Relaxed surfaces of HoCu4Al (Cmmm)

Miller indices refer to the conventional cell with roughly a = 5.0 Å, b = 8.9 Å, c = 4.1 Å. A slab's termination, or an adsorbate's site, needn't be the most stable one. Unless it was free, the lattice is the bulk crystal's, which may come from another functional.

A (110) slab (2 Al, 8 Cu and 2 Ho atoms), relaxed in RPBE with the first 6 atoms held:
12
Lattice="4.2028 0 0 0 5.0916 0 0 0 22.7566" pbc="T T F"
Cu 2.101 2.521 6.449
Ho 0 0.005 6.557
Cu 0 2.58 7.918
Al 2.101 1.31 8.646
Cu 2.101 3.856 8.646
Cu 0 0.054 9.385
Cu 2.101 0.081 10.888
Ho 0 2.622 10.854
Cu 0 0.119 12.527
Cu 2.101 1.459 12.999
Al 2.101 3.959 13.098
Cu 0 2.671 13.623

A (110) slab with H added as an adsorbate (4 Al, 16 Cu, 1 H and 4 Ho atoms), relaxed in RPBE with the first 12 atoms held:
25
Lattice="4.2028 5.0916 0 -4.2028 5.0916 0 0 0 22.7566" pbc="T T F"
Cu 0 2.665 6.624
Cu 0 7.756 6.624
Al -2.101 3.957 7.164
Al 2.101 3.957 7.164
Cu -2.101 6.548 7.267
Cu 2.101 6.548 7.267
Cu 0 0.117 7.725
Cu 0 5.208 7.725
Ho 0 2.62 9.385
Cu -2.101 5.166 9.385
Cu 2.101 5.166 9.385
Ho 0 7.712 9.385
Cu -0.02 0.043 10.899
Cu 0.021 5.134 10.899
Al -2.101 6.438 11.531
Cu -2.101 3.902 11.644
Al 2.102 6.393 11.636
Cu 2.102 3.889 11.811
Cu -0.005 2.612 12.349
Cu 0.005 7.704 12.349
Ho -4.016 5.145 13.736
Ho -0.186 5.146 13.736
Cu 2.103 7.607 13.816
Cu -2.102 7.442 13.871
H -2.101 6.034 14.837

A (110) slab with H added as an adsorbate (4 Al, 16 Cu, 1 H and 4 Ho atoms), relaxed in RPBE with the first 12 atoms held:
25
Lattice="4.2028 5.0916 0 -4.2028 5.0916 0 0 0 22.7566" pbc="T T F"
Cu 0 2.665 6.624
Cu 0 7.756 6.624
Al -2.101 3.957 7.164
Al 2.101 3.957 7.164
Cu -2.101 6.548 7.267
Cu 2.101 6.548 7.267
Cu 0 0.117 7.725
Cu 0 5.208 7.725
Ho 0 2.62 9.385
Cu -2.101 5.166 9.385
Cu 2.101 5.166 9.385
Ho 0 7.712 9.385
Cu 0.019 0.052 10.897
Cu -0.019 5.144 10.897
Cu 2.101 3.824 11.515
Cu -2.101 3.857 11.62
Al 2.101 6.37 11.592
Al -2.101 6.374 11.729
Cu -0.001 2.542 12.323
Cu 0.001 7.633 12.323
Ho 0.188 5.034 13.724
Ho 4.015 5.034 13.724
Cu 2.101 2.674 13.845
Cu 2.101 7.623 13.78
H 2.101 4.116 14.766
